Relaxed structures: P-4m2 CdZnTe2(112) [zincblende (110)] on R-3m RbTbS2(10-14)

2 cells of CdZnTe2(112) on 3 of RbTbS2(10-14), with [11-1] along [20-2-1]; the film is strained by +0.0% and −2.8% in the plane and +1.5% along its normal. The learned potential PET-MAD placed the film on the substrate, for up to three pairs of terminations. DFT then relaxed up to 6 Å on each side of the interface, with the rest of the substrate held and the rest of the film rigid, and the same atoms of each slab alone.

The interface (20 Cd, 21 Rb, 42 S, 21 Tb, 40 Te and 20 Zn atoms), relaxed in r2SCAN+rVV10:
164
Lattice="0 8.9391 0 -12.1858 0 0 0 0 56" pbc="T T F"
S -10.153 0.492 7.016
S -6.091 0.492 7.016
S -2.029 0.492 7.016
Rb -12.18 6.745 6.977
Rb -8.118 6.745 6.977
Rb -4.057 6.745 6.977
Tb -8.125 2.213 7.449
Tb -4.063 2.213 7.449
Tb -0.001 2.213 7.449
S -10.154 4.123 7.44
S -6.092 4.123 7.44
S -2.03 4.123 7.44
S -8.124 2.313 10.087
S -4.062 2.313 10.087
S 0 2.313 10.087
Tb -10.156 4.22 10.197
Tb -6.094 4.22 10.197
Tb -2.032 4.22 10.197
Rb -10.153 8.614 10.191
Rb -6.091 8.614 10.191
Rb -2.029 8.614 10.191
S -8.124 6.056 10.412
S -4.062 6.056 10.412
S 0 6.056 10.412
S -10.155 4.152 12.976
S -6.093 4.152 12.976
S -2.031 4.152 12.976
Rb -8.124 1.556 13.199
Rb -4.062 1.556 13.199
Rb 0 1.556 13.199
Tb -8.124 6.026 13.199
Tb -4.062 6.026 13.199
Tb 0 6.026 13.199
S -10.155 7.899 13.422
S -6.093 7.899 13.422
S -2.031 7.899 13.422
S -8.124 5.998 15.971
S -4.062 5.998 15.971
S 0 5.998 15.971
Rb -10.155 3.402 16.194
Rb -6.093 3.402 16.194
Rb -2.031 3.402 16.194
Tb -10.155 7.872 16.194
Tb -6.093 7.872 16.194
Tb -2.031 7.872 16.194
S -8.124 0.806 16.416
S -4.062 0.806 16.416
S 0 0.806 16.416
S -10.155 7.844 18.966
S -6.093 7.844 18.966
S -2.031 7.844 18.966
Tb -8.124 0.778 19.188
Tb -4.062 0.778 19.188
Tb 0 0.778 19.188
Rb -8.124 5.248 19.188
Rb -4.062 5.248 19.188
Rb 0 5.248 19.188
S -10.155 2.652 19.411
S -6.093 2.652 19.411
S -2.031 2.652 19.411
S -12.172 0.736 21.963
S -8.143 0.736 21.954
S -4.056 0.736 21.962
Tb -6.094 2.564 22.147
Tb -10.155 2.618 22.191
Tb -2.029 2.569 22.185
Rb -6.071 7.112 22.166
S -4.048 4.486 22.305
Rb -10.137 7.095 22.261
Rb -2.067 7.137 22.263
S -8.127 4.489 22.373
S -0.007 4.521 22.475
S -6.044 2.55 24.863
S -10.141 2.606 24.95
S -2.08 2.582 24.933
Tb -4.126 4.47 24.929
Rb -8.125 0.02 25.147
Tb -8.021 4.43 25.076
Rb -12.137 0.017 25.183
Tb -0.016 4.374 25.178
S -6.079 6.262 25.266
S -2.124 6.278 25.506
S -10.106 6.217 25.784
Rb -4.159 0.044 25.9
Cd -2.152 6.299 28.113
Cd -8.943 6.366 28.083
Te -7.392 3.954 28.224
Te -0.784 3.87 28.302
Te -7.063 8.541 28.371
Te -0.713 8.661 28.492
Zn -8.355 1.718 29.027
Zn -2.089 1.794 29.031
Cd -5.679 4.232 30.42
Te -3.926 6.393 30.445
Te -4.209 1.781 30.476
Zn -5.61 8.415 30.541
Cd -11.615 4.166 30.716
Te -10.085 6.455 30.7
Te -10.237 1.727 30.766
Zn -11.721 8.477 30.807
Cd -2.644 1.898 32.823
Zn -2.624 6.303 32.797
Te -7.046 8.452 32.768
Te -7.025 4.214 32.919
Zn -8.602 6.324 32.883
Te -1.133 8.479 32.862
Cd -8.534 1.873 32.961
Te -1.051 4.192 32.986
Te -10.15 6.273 35.043
Te -4.057 6.273 35.043
Zn -11.684 4.128 35.141
Zn -5.591 4.128 35.141
Cd -11.7 8.598 35.139
Cd -5.607 8.598 35.139
Te -10.15 1.985 35.237
Te -4.057 1.985 35.237
Te -7.104 4.079 37.312
Te -1.011 4.079 37.312
Zn -8.638 1.934 37.41
Zn -2.545 1.934 37.41
Cd -8.653 6.404 37.408
Cd -2.56 6.404 37.408
Te -7.103 8.73 37.507
Te -1.01 8.73 37.507
Te -10.15 1.885 39.581
Te -4.057 1.885 39.581
Cd -11.7 4.21 39.677
Cd -5.607 4.21 39.677
Zn -11.684 8.679 39.679
Zn -5.591 8.679 39.679
Te -10.15 6.536 39.776
Te -4.057 6.536 39.776
Cd -8.653 2.015 41.946
Cd -2.56 2.015 41.946
Zn -8.638 6.484 41.948
Zn -2.545 6.484 41.948
Te -7.104 8.63 41.85
Te -1.011 8.63 41.85
Te -7.103 4.342 42.045
Te -1.01 4.342 42.045
Te -10.15 6.436 44.12
Te -4.057 6.436 44.12
Zn -11.684 4.29 44.217
Zn -5.591 4.29 44.217
Cd -11.7 8.761 44.216
Cd -5.607 8.761 44.216
Te -10.147 2.145 44.336
Te -4.054 2.145 44.336
Te -7.156 4.247 46.341
Te -1.063 4.247 46.341
Te -7.141 8.872 46.541
Te -1.048 8.872 46.541
Zn -8.671 2.091 46.559
Zn -2.578 2.091 46.559
Cd -8.747 6.56 46.591
Cd -2.654 6.56 46.591
Cd -11.233 4.323 48.219
Cd -5.141 4.323 48.219
Zn -11.241 8.848 48.186
Zn -5.148 8.848 48.186
Te -9.891 1.999 48.881
Te -3.798 1.999 48.881
Te -10.103 6.702 49.05
Te -4.01 6.702 49.05

The strained slab of P-4m2 CdZnTe2(112) [zincblende (110)] alone (20 Cd, 40 Te and 20 Zn atoms), relaxed in r2SCAN+rVV10:
80
Lattice="0 8.9391 0 -12.1858 0 0 0 0 34.56" pbc="T T F"
Te -7.048 3.927 6.769
Te -0.95 3.924 6.772
Te -6.808 8.633 6.962
Te -0.716 8.632 6.962
Cd -8.147 6.308 7.629
Cd -2.056 6.308 7.624
Zn -8.165 1.778 7.662
Zn -2.072 1.778 7.659
Cd -11.734 4.065 9.197
Cd -5.641 4.064 9.193
Te -10.144 1.751 9.324
Te -4.052 1.752 9.319
Zn -11.684 8.538 9.284
Zn -5.591 8.54 9.284
Te -10.168 6.384 9.501
Te -4.074 6.384 9.5
Te -7.09 8.478 11.498
Te -0.998 8.481 11.496
Zn -8.618 6.324 11.646
Zn -2.526 6.326 11.647
Cd -8.607 1.882 11.666
Cd -2.518 1.885 11.663
Te -7.053 4.2 11.671
Te -0.961 4.201 11.672
Te -10.149 6.28 13.784
Te -4.056 6.28 13.784
Zn -11.683 4.135 13.881
Zn -5.59 4.135 13.881
Cd -11.699 8.605 13.879
Cd -5.606 8.605 13.879
Te -10.149 1.993 13.978
Te -4.056 1.993 13.978
Te -7.103 4.086 16.053
Te -1.01 4.086 16.053
Cd -8.652 6.411 16.149
Cd -2.559 6.411 16.149
Zn -8.637 1.941 16.15
Zn -2.544 1.941 16.15
Te -7.102 8.738 16.247
Te -1.009 8.738 16.247
Te -10.149 1.892 18.322
Te -4.056 1.892 18.322
Cd -11.699 4.217 18.418
Cd -5.606 4.217 18.418
Zn -11.683 8.686 18.42
Zn -5.59 8.686 18.42
Te -10.149 6.544 18.517
Te -4.056 6.544 18.517
Te -7.103 8.637 20.591
Te -1.01 8.637 20.591
Cd -8.652 2.023 20.687
Cd -2.559 2.023 20.687
Zn -8.637 6.492 20.689
Zn -2.544 6.492 20.689
Te -7.102 4.349 20.786
Te -1.009 4.349 20.786
Te -10.149 6.443 22.86
Te -4.056 6.443 22.86
Zn -11.683 4.298 22.958
Zn -5.59 4.298 22.958
Cd -11.699 8.768 22.956
Cd -5.606 8.768 22.956
Te -10.146 2.152 23.077
Te -4.053 2.152 23.077
Te -7.155 4.254 25.082
Te -1.062 4.254 25.082
Zn -8.669 2.099 25.3
Zn -2.576 2.099 25.3
Cd -8.746 6.567 25.331
Cd -2.653 6.567 25.331
Te -7.139 8.879 25.282
Te -1.047 8.879 25.282
Zn -11.24 8.856 26.926
Zn -5.147 8.856 26.926
Cd -11.232 4.33 26.96
Cd -5.139 4.33 26.96
Te -9.89 2.007 27.622
Te -3.797 2.007 27.622
Te -10.102 6.709 27.791
Te -4.009 6.709 27.791
